Relaxed point defects in Hg2Ta2O7 (Fd-3m)

Each is one defect in a periodic cell, named by the atoms that it adds and removes. Nearby atoms may have rearranged, and its site needn't be the most stable one. Unless it was free, the lattice is the bulk crystal's, which may come from another functional.

One O vacancy (Hg16O55Ta16), relaxed in HSE06:
87
Lattice="0 10.4721 0 -10.4721 0 0 -10.4721 10.4721 10.4721" pbc="T T T"
Ta -7.871 2.627 0.023
Ta -0.025 10.473 0.021
O -1.35 9.15 0.71
O -6.569 3.925 0.782
O -3.863 1.219 1.219
O -9.279 6.636 1.219
O -9.185 3.334 1.342
O -3.973 4.522 1.33
O -5.975 6.522 1.333
O -2.009 6.535 1.32
O -3.964 8.488 1.32
O -9.191 9.781 1.321
O -11.188 11.78 1.321
O -7.165 11.782 1.34
O -11.825 3.917 1.958
O -6.582 9.141 1.958
Hg -5.099 2.614 2.457
Hg -7.885 5.399 2.456
Ta -2.627 5.241 2.614
Hg -10.498 7.901 2.619
Ta -5.257 7.87 2.615
Hg -13.069 10.472 2.618
Ta -7.881 10.486 2.639
Ta -10.483 13.089 2.639
O -3.973 6.524 3.333
O -9.212 11.757 3.257
O -13.896 3.927 3.928
O -11.825 5.897 3.937
O -6.569 7.073 3.93
O -8.529 9.131 3.927
O -4.601 9.143 3.938
O -6.589 11.151 3.945
O -11.838 12.441 3.927
O -9.817 14.38 3.947
O -11.768 9.202 3.954
O -9.185 6.513 4.521
O -14.457 11.784 4.521
Hg -7.099 13.873 4.454
Hg -15.571 5.398 5.241
Ta -7.871 7.831 5.228
Ta -5.282 10.487 5.238
Ta -13.138 13.098 5.228
Ta -10.483 15.687 5.238
Hg -13.064 7.906 5.271
Hg -10.5 10.47 5.294
O -6.571 9.132 5.886
O -11.838 14.4 5.886
O -9.188 8.433 6.544
O -14.436 9.782 6.547
O -12.537 11.783 6.544
O -14.457 13.806 6.543
O -11.188 17.006 6.547
O -7.165 16.987 6.545
O -14.335 6.635 6.636
O -16.373 11.759 6.568
O -9.212 15.07 6.57
O -9.404 11.566 6.761
O -11.828 9.143 7.215
O -17.061 14.382 7.176
Ta -15.755 13.089 7.84
Ta -7.881 15.688 7.841
Hg -15.734 7.901 7.854
Ta -13.136 10.472 7.855
Hg -7.937 10.47 7.857
Hg -10.5 13.033 7.857
Hg -13.069 15.708 7.854
Ta -10.498 18.306 7.854
O -14.436 11.78 8.544
O -9.191 17.006 8.546
O -17.069 9.203 9.124
O -11.768 14.373 9.125
O -11.828 11.112 9.184
O -17.043 12.441 9.194
O -19.001 14.4 9.196
O -15.073 14.389 9.184
O -17.054 16.369 9.186
O -11.822 17.617 9.177
O -13.827 19.621 9.178
O -9.859 19.615 9.184
O -14.436 17.007 9.839
O -19.66 11.783 9.894
Hg -15.734 10.473 10.426
Hg -13.064 13.056 10.421
Hg -10.498 15.708 10.426
Hg -18.386 18.379 10.42
Ta -15.729 15.712 10.457
Ta -13.108 18.334 10.465
